Relaxed structures: Cmcm YGe3(010) on Cmc21 Ca3Ti2O7(100)

2 cells of YGe3(010) on 1 of Ca3Ti2O7(100), with [10-1] along [010]; the film is strained by −1.4% and −4.2% in the plane and +2.0% along its normal. The learned potential PET-MAD placed the film on the substrate, for up to three pairs of terminations. DFT then relaxed up to 6 Å on each side of the interface, with the rest of the substrate held and the rest of the film rigid, and the same atoms of each slab alone.

The interface (12 Ca, 24 Ge, 28 O, 8 Ti and 8 Y atoms), relaxed in r2SCAN+rVV10:
80
Lattice="5.3996 0 0 0 5.4357 0 0 0 51.84" pbc="T T F"
O 3.705 0.065 6.67
O 1.698 2.784 6.669
Ca 1.457 0.459 6.881
Ca 3.951 3.181 6.881
O 5.151 1.801 8.292
O 0.252 4.52 8.293
Ti 4.054 0.261 8.525
Ti 1.35 2.978 8.524
O 2.455 1.294 8.826
O 2.946 4.013 8.827
Ca 1.363 0.009 10.488
O 4.432 0.291 10.473
Ca 4.04 2.73 10.488
O 0.969 3.008 10.473
O 2.491 1.343 12.097
O 2.909 4.061 12.097
Ti 4.052 0.228 12.392
Ti 1.348 2.946 12.392
O 5.189 1.768 12.63
O 0.211 4.486 12.63
Ca 1.393 0.407 14.104
Ca 4.006 3.125 14.104
O 3.713 0.103 14.298
O 1.687 2.821 14.298
O 1.013 0.103 16.331
O 4.387 2.821 16.331
Ca 4.093 0.407 16.525
Ca 1.306 3.125 16.525
O 2.489 1.768 17.999
O 2.911 4.486 17.999
Ti 1.352 0.228 18.237
Ti 4.048 2.946 18.237
O 5.191 1.343 18.532
O 0.209 4.061 18.532
Ca 4.091 0.003 20.142
Ca 1.308 2.721 20.144
O 1.741 0.285 20.191
O 3.658 3.006 20.191
O 5.214 1.371 21.847
O 0.183 4.089 21.857
Ti 1.382 0.204 22.056
Ti 4.017 2.92 22.055
O 2.517 1.735 22.367
O 2.881 4.451 22.372
Ca 4.132 0.366 23.716
Ca 1.27 3.088 23.719
O 1.048 0.118 24.089
O 4.351 2.817 24.091
Y 1.322 0.231 26.236
Y 4.079 2.962 26.236
Ge 4.026 0.238 27.036
Ge 1.375 2.959 27.035
Ge 5.398 1.601 28.651
Ge 2.699 4.319 28.659
Y 2.698 1.601 29.666
Y 5.399 4.319 29.672
Ge 4.048 0.242 31.944
Ge 1.349 2.96 31.944
Ge 1.347 0.243 31.968
Ge 4.047 2.961 31.968
Ge 1.349 0.236 34.444
Ge 4.05 0.237 34.42
Ge 1.35 2.955 34.42
Ge 4.049 2.954 34.444
Y 5.399 1.599 36.724
Y 2.699 4.316 36.724
Ge 2.699 1.599 37.771
Ge 5.399 4.317 37.771
Ge 1.348 0.242 39.345
Ge 4.048 2.96 39.345
Y 4.048 0.24 40.394
Y 1.348 2.958 40.394
Ge 2.696 1.598 42.691
Ge 5.397 1.604 42.714
Ge 2.697 4.322 42.714
Ge 5.395 4.316 42.691
Ge 0.01 1.588 45.212
Ge 2.712 1.591 45.193
Ge 0.013 4.308 45.193
Ge 2.709 4.306 45.212

The strained slab of Cmcm YGe3(010) alone (24 Ge and 8 Y atoms), relaxed in r2SCAN+rVV10:
32
Lattice="5.3996 0 0 0 5.4357 0 0 0 32" pbc="T T F"
Y 1.348 0.24 6.533
Y 4.047 2.958 6.533
Ge 4.048 0.24 7.243
Ge 1.348 2.958 7.243
Ge 5.397 1.599 8.886
Ge 2.698 4.317 8.885
Y 2.697 1.598 9.92
Y 5.397 4.316 9.92
Ge 1.346 0.24 12.214
Ge 4.047 0.24 12.19
Ge 1.347 2.958 12.19
Ge 4.046 2.958 12.214
Ge 1.348 0.234 14.69
Ge 4.048 0.235 14.667
Ge 1.349 2.953 14.667
Ge 4.048 2.952 14.69
Y 5.397 1.596 16.97
Y 2.697 4.314 16.97
Ge 2.698 1.597 18.017
Ge 5.397 4.314 18.017
Ge 1.346 0.239 19.591
Ge 4.046 2.957 19.591
Y 4.047 0.237 20.64
Y 1.347 2.955 20.64
Ge 2.694 1.595 22.937
Ge 5.394 4.313 22.937
Ge 5.396 1.602 22.96
Ge 2.696 4.319 22.96
Ge 2.711 1.588 25.439
Ge 0.011 4.306 25.439
Ge 0.008 1.586 25.458
Ge 2.708 4.304 25.458

The interface (12 Ca, 24 Ge, 28 O, 8 Ti and 8 Y atoms), relaxed in r2SCAN+rVV10:
80
Lattice="5.3996 0 0 0 5.4357 0 0 0 53.76" pbc="T T F"
O 3.705 0.065 7.406
O 1.698 2.784 7.406
Ca 1.457 0.459 7.617
Ca 3.951 3.181 7.618
O 5.151 1.801 9.029
O 0.252 4.52 9.03
Ti 4.054 0.261 9.262
Ti 1.35 2.978 9.26
O 2.455 1.294 9.563
O 2.946 4.013 9.563
Ca 1.363 0.009 11.225
O 4.432 0.291 11.209
Ca 4.04 2.73 11.225
O 0.969 3.008 11.21
O 2.491 1.343 12.834
O 2.909 4.061 12.834
Ti 4.052 0.228 13.129
Ti 1.348 2.946 13.129
O 5.189 1.768 13.366
O 0.211 4.486 13.366
Ca 1.393 0.407 14.84
Ca 4.006 3.125 14.84
O 3.713 0.103 15.035
O 1.687 2.821 15.035
O 1.013 0.103 17.068
O 4.387 2.821 17.068
Ca 4.093 0.407 17.262
Ca 1.306 3.125 17.262
O 2.489 1.768 18.736
O 2.911 4.486 18.736
Ti 1.352 0.228 18.974
Ti 4.048 2.946 18.974
O 5.191 1.343 19.269
O 0.209 4.061 19.269
Ca 4.088 0.01 20.89
O 1.737 0.287 20.92
Ca 1.312 2.728 20.89
O 3.663 3.001 20.92
O 5.232 1.392 22.575
O 0.169 4.11 22.568
Ti 1.38 0.214 22.799
Ti 4.022 2.932 22.801
O 2.526 1.734 23.078
O 2.877 4.453 23.067
Ca 4.123 0.369 24.446
Ca 1.282 3.099 24.451
O 1.058 0.086 24.813
O 4.341 2.834 24.819
Ge 1.252 0.204 26.749
Ge 4.089 2.875 26.751
Ge 1.466 2.774 27.247
Ge 3.938 0.116 27.253
Y 0.039 4.179 29.385
Y 2.74 1.464 29.541
Ge 0.039 1.461 30.534
Ge 2.737 4.181 30.535
Ge 4.084 0.105 32.1
Ge 1.384 2.823 32.1
Y 1.385 0.104 33.149
Y 4.085 2.822 33.149
Ge 0.035 1.465 35.43
Ge 2.735 4.183 35.43
Ge 2.734 1.466 35.454
Ge 0.034 4.184 35.454
Ge 0.036 1.46 37.907
Ge 2.736 1.459 37.93
Ge 0.036 4.177 37.93
Ge 2.736 4.178 37.907
Y 4.085 0.103 40.21
Y 1.386 2.821 40.21
Ge 1.386 0.104 41.257
Ge 4.085 2.822 41.257
Ge 2.736 1.461 42.825
Ge 0.036 4.179 42.825
Y 0.036 1.459 43.857
Y 2.736 4.177 43.857
Ge 1.39 0.105 46.343
Ge 4.09 2.823 46.343
Ge 4.094 0.093 46.35
Ge 1.394 2.811 46.35

The strained slab of Cmcm YGe3(010) alone (24 Ge and 8 Y atoms), relaxed in r2SCAN+rVV10:
32
Lattice="5.3996 0 0 0 5.4357 0 0 0 33.6" pbc="T T F"
Ge 1.389 0.124 7.103
Ge 4.088 0.144 7.114
Ge 4.089 2.842 7.103
Ge 1.388 2.862 7.114
Y 2.73 1.495 9.574
Y 0.03 4.213 9.574
Ge 0.03 1.495 10.655
Ge 2.73 4.213 10.655
Ge 4.079 0.137 12.222
Ge 1.38 2.855 12.222
Y 1.38 0.135 13.271
Y 4.08 2.853 13.271
Ge 0.031 1.496 15.552
Ge 2.729 1.497 15.576
Ge 0.029 4.215 15.576
Ge 2.73 4.214 15.552
Ge 0.032 1.491 18.028
Ge 2.732 4.209 18.028
Ge 2.731 1.491 18.052
Ge 0.031 4.208 18.052
Y 4.081 0.135 20.332
Y 1.381 2.853 20.332
Ge 1.381 0.135 21.379
Ge 4.081 2.853 21.379
Ge 2.732 1.493 22.947
Ge 0.032 4.21 22.947
Y 0.031 1.49 23.978
Y 2.731 4.208 23.978
Ge 1.385 0.136 26.465
Ge 4.089 0.124 26.472
Ge 1.389 2.842 26.472
Ge 4.085 2.854 26.465
